Relaxed structures from a DFT study of Li on In's site in In2O3 (Ia-3)

They can include metastable forms, forms that only their symmetry keeps from distorting, and reference structures, such as a clean host or a free molecule. Many lattices were held, and may come from another functional. Learned potentials proposed many of the starting structures, and made any amorphous part.

A supercell with the defect (31 In, 1 Li and 48 O atoms, charge -2), relaxed in r2SCAN:
80
Lattice="0 10.157 0 0 0 -10.157 -10.157 0 0" pbc="T T T"
In -10.121 5.111 -10.155
O -6.504 1.363 -9.194
O -3.666 3.74 -9.2
O -8.736 6.412 -9.185
O -1.443 8.808 -9.198
O -0.969 1.421 -8.82
O -9.192 3.628 -8.822
O -4.107 6.495 -8.81
O -6.004 8.771 -8.774
O -3.735 0.966 -8.738
O -6.421 4.113 -8.723
O -1.35 6.042 -8.73
O -8.885 9.252 -8.657
In -5.083 2.528 -7.975
In -10.096 7.634 -8.009
In -7.977 5.117 -7.655
In -7.276 10.114 -7.661
In -2.888 5.078 -7.627
In -2.187 10.141 -7.636
In -10.145 2.526 -7.279
In -5.089 7.636 -7.29
O -8.797 0.983 -6.489
O -1.343 4.106 -6.502
O -6.418 6.041 -6.512
O -3.727 9.2 -6.487
O -6.04 1.417 -6.426
O -4.112 3.651 -6.422
O -9.197 6.512 -6.401
O -0.966 8.72 -6.431
O -8.729 3.75 -6.054
O -1.422 1.339 -6.049
O -3.656 6.421 -6.048
O -6.504 8.811 -6.019
In -7.618 2.195 -5.079
In -2.54 2.878 -5.079
In -10.152 5.083 -5.078
In -5.084 5.083 -5.08
In -7.618 7.265 -5.079
In -2.539 7.969 -5.079
In -10.143 10.146 -5.092
In -5.093 10.146 -5.066
O -3.657 1.339 -4.11
O -6.507 3.751 -4.104
O -1.423 6.422 -4.109
O -8.732 8.811 -4.139
O -6.037 6.513 -3.758
O -6.439 0.985 -3.669
O -9.195 1.417 -3.732
O -0.967 3.652 -3.736
O -3.735 4.106 -3.656
O -4.113 8.72 -3.727
O -1.352 9.201 -3.67
O -8.817 6.042 -3.647
In -5.091 2.527 -2.878
In -10.146 7.637 -2.867
In -7.259 5.118 -2.503
In -2.191 5.078 -2.531
In -7.958 10.115 -2.498
In -2.892 10.141 -2.523
In -10.153 2.528 -2.184
In -5.139 7.633 -2.149
O -6.351 9.25 -1.501
O -1.344 0.967 -1.421
O -8.814 4.112 -1.435
O -3.729 6.041 -1.427
O -9.232 8.772 -1.384
O -4.109 1.421 -1.339
O -6.044 3.63 -1.336
O -0.971 6.495 -1.348
O -8.732 1.363 -0.965
O -1.413 3.741 -0.957
O -6.499 6.412 -0.972
O -3.634 8.807 -0.96
In -2.539 2.186 0
In -7.618 2.887 -0.001
In -5.114 5.112 -0.002
In -2.539 7.261 0
Li -7.617 7.822 0.001
In -10.11 10.116 0
In -5.126 10.116 -0.001

A supercell with the defect (31 In, 1 Li and 48 O atoms, charge -2), relaxed in HSE06:
80
Lattice="0 10.157 0 0 0 -10.157 -10.157 0 0" pbc="T T T"
In -10.124 5.108 -10.153
In -10.111 10.119 -10.153
O -6.504 1.364 -9.189
O -3.666 3.739 -9.194
O -8.747 6.401 -9.171
O -1.445 8.808 -9.19
O -0.977 1.42 -8.818
O -9.186 3.624 -8.821
O -4.103 6.491 -8.811
O -5.988 8.792 -8.761
O -3.734 0.974 -8.739
O -6.419 4.108 -8.725
O -1.352 6.047 -8.731
O -8.89 9.253 -8.648
In -5.083 2.527 -7.973
In -10.097 7.634 -8.004
In -7.973 5.113 -7.652
In -7.276 10.117 -7.659
In -2.885 5.076 -7.627
In -2.191 10.14 -7.635
In -10.146 2.525 -7.279
In -5.086 7.637 -7.291
O -8.799 0.99 -6.484
O -1.342 4.1 -6.5
O -6.416 6.048 -6.513
O -3.726 9.194 -6.483
O -6.046 1.417 -6.426
O -4.106 3.652 -6.421
O -9.191 6.51 -6.397
O -0.972 8.721 -6.428
O -1.422 1.338 -6.053
O -8.73 3.751 -6.057
O -3.655 6.419 -6.054
O -6.502 8.811 -6.022
In -7.618 2.196 -5.079
In -2.54 2.875 -5.079
In -10.151 5.084 -5.077
In -5.084 5.084 -5.081
In -7.618 7.267 -5.079
In -2.539 7.967 -5.079
In -10.143 10.145 -5.092
In -5.093 10.145 -5.066
O -3.657 1.338 -4.105
O -6.506 3.751 -4.101
O -1.423 6.42 -4.103
O -8.733 8.811 -4.136
O -6.044 6.511 -3.761
O -6.436 0.991 -3.674
O -9.19 1.417 -3.732
O -0.973 3.652 -3.736
O -3.737 4.1 -3.658
O -4.106 8.721 -3.729
O -1.352 9.194 -3.675
O -8.819 6.048 -3.645
In -5.09 2.525 -2.878
In -10.149 7.637 -2.867
In -7.262 5.113 -2.506
In -2.193 5.077 -2.53
In -7.959 10.117 -2.499
In -2.888 10.14 -2.523
In -10.153 2.527 -2.185
In -5.138 7.634 -2.153
O -6.346 9.253 -1.51
O -1.344 0.974 -1.42
O -8.816 4.107 -1.432
O -3.726 6.046 -1.426
O -9.247 8.792 -1.396
O -4.101 1.42 -1.341
O -6.05 3.624 -1.336
O -0.975 6.492 -1.346
O -8.732 1.363 -0.969
O -1.413 3.739 -0.963
O -6.488 6.401 -0.987
O -3.634 8.807 -0.968
In -2.539 2.186 0
In -7.618 2.885 0
In -5.112 5.108 -0.005
In -2.539 7.264 0
Li -7.617 7.823 0
In -5.126 10.12 -0.006

A supercell with the defect (31 In, 1 Li and 48 O atoms, charge -2), relaxed in PBEsol:
80
Lattice="0 10.157 0 0 0 -10.157 -10.157 0 0" pbc="T T T"
In -10.12 5.111 -10.153
O -6.503 1.361 -9.191
O -3.669 3.74 -9.199
O -8.735 6.415 -9.186
O -1.442 8.807 -9.196
O -0.972 1.418 -8.819
O -9.19 3.628 -8.821
O -4.105 6.492 -8.81
O -6.009 8.77 -8.777
O -3.735 0.968 -8.74
O -6.422 4.11 -8.724
O -1.35 6.044 -8.731
O -8.878 9.246 -8.666
In -5.083 2.528 -7.975
In -10.097 7.634 -8.009
In -7.979 5.117 -7.656
In -7.276 10.115 -7.659
In -2.889 5.077 -7.627
In -2.187 10.141 -7.635
In -10.146 2.526 -7.278
In -5.089 7.638 -7.291
O -8.797 0.984 -6.489
O -1.343 4.104 -6.499
O -6.419 6.045 -6.512
O -3.727 9.198 -6.484
O -6.043 1.415 -6.427
O -4.11 3.653 -6.423
O -9.196 6.511 -6.401
O -0.968 8.722 -6.432
O -1.421 1.34 -6.051
O -8.73 3.749 -6.056
O -3.658 6.423 -6.052
O -6.503 8.811 -6.021
In -7.618 2.194 -5.079
In -2.539 2.88 -5.079
In -10.151 5.084 -5.077
In -5.085 5.084 -5.081
In -7.618 7.264 -5.079
In -2.539 7.969 -5.079
In -10.143 10.146 -5.093
In -5.092 10.146 -5.065
O -3.657 1.339 -4.107
O -6.506 3.75 -4.102
O -1.421 6.423 -4.106
O -8.733 8.811 -4.136
O -6.039 6.512 -3.757
O -6.437 0.985 -3.671
O -9.191 1.415 -3.732
O -0.969 3.654 -3.735
O -3.735 4.105 -3.658
O -4.111 8.721 -3.726
O -1.351 9.199 -3.672
O -8.816 6.045 -3.646
In -5.089 2.526 -2.88
In -10.146 7.639 -2.867
In -7.257 5.117 -2.502
In -2.19 5.077 -2.531
In -7.959 10.116 -2.499
In -2.892 10.141 -2.523
In -10.152 2.528 -2.183
In -5.138 7.634 -2.148
O -6.357 9.245 -1.492
O -1.343 0.968 -1.418
O -8.814 4.109 -1.432
O -3.729 6.043 -1.427
O -9.224 8.768 -1.379
O -4.106 1.418 -1.339
O -6.046 3.629 -1.336
O -0.972 6.493 -1.348
O -8.733 1.36 -0.967
O -1.41 3.74 -0.959
O -6.501 6.415 -0.972
O -3.636 8.806 -0.962
In -2.539 2.186 0
In -7.618 2.887 -0.001
In -5.116 5.111 -0.004
In -2.539 7.259 0
Li -7.62 7.848 -0.003
In -10.112 10.116 0
In -5.123 10.116 -0.001

A supercell with the defect (31 In, 1 Li and 48 O atoms, charge -2), relaxed in RPBE:
80
Lattice="0 10.157 0 0 0 -10.157 -10.157 0 0" pbc="T T T"
In -5.127 5.124 -10.154
In -5.125 10.11 -10.15
O -6.513 1.355 -9.192
O -3.662 3.747 -9.204
O -8.706 6.433 -9.207
O -1.451 8.812 -9.205
O -0.966 1.428 -8.828
O -9.195 3.627 -8.831
O -4.104 6.504 -8.813
O -6.043 8.729 -8.807
O -3.742 0.96 -8.728
O -6.418 4.113 -8.709
O -1.336 6.04 -8.721
O -8.879 9.25 -8.668
In -5.083 2.528 -7.975
In -10.092 7.635 -8.018
In -7.981 5.127 -7.662
In -7.275 10.11 -7.662
In -2.886 5.076 -7.628
In -2.184 10.139 -7.636
In -10.144 2.527 -7.281
In -5.096 7.639 -7.296
O -8.8 0.98 -6.501
O -1.337 4.105 -6.511
O -6.413 6.039 -6.521
O -3.736 9.199 -6.499
O -6.038 1.423 -6.42
O -4.113 3.64 -6.416
O -9.202 6.523 -6.4
O -0.964 8.707 -6.428
O -8.716 3.757 -6.057
O -1.432 1.331 -6.049
O -3.648 6.415 -6.049
O -6.515 8.817 -6.02
In -7.617 2.196 -5.079
In -2.539 2.877 -5.079
In -10.151 5.082 -5.078
In -5.083 5.082 -5.079
In -7.617 7.259 -5.079
In -2.539 7.967 -5.079
In -10.143 10.144 -5.095
In -5.092 10.144 -5.063
O -3.646 1.331 -4.109
O -6.519 3.758 -4.1
O -1.43 6.416 -4.109
O -8.72 8.817 -4.138
O -6.032 6.524 -3.758
O -6.434 0.981 -3.659
O -9.196 1.422 -3.738
O -0.966 3.641 -3.742
O -4.114 8.706 -3.729
O -1.342 9.2 -3.658
O -3.742 4.105 -3.646
O -8.822 6.039 -3.637
In -5.091 2.527 -2.877
In -10.139 7.639 -2.862
In -7.254 5.127 -2.495
In -2.192 5.076 -2.53
In -7.959 10.111 -2.497
In -2.895 10.139 -2.522
In -10.153 2.528 -2.184
In -5.143 7.635 -2.14
O -6.356 9.25 -1.49
O -1.336 0.96 -1.43
O -8.818 4.113 -1.448
O -3.742 6.04 -1.438
O -9.191 8.728 -1.35
O -4.112 1.427 -1.33
O -6.04 3.628 -1.327
O -0.973 6.505 -1.345
O -8.722 1.354 -0.967
O -1.417 3.748 -0.953
O -6.529 6.433 -0.95
O -3.627 8.812 -0.953
In -2.539 2.187 0
In -7.618 2.888 -0.001
In -10.108 5.124 -0.004
In -2.539 7.256 0
Li -7.619 7.878 -0.002
In -10.11 10.11 -0.009
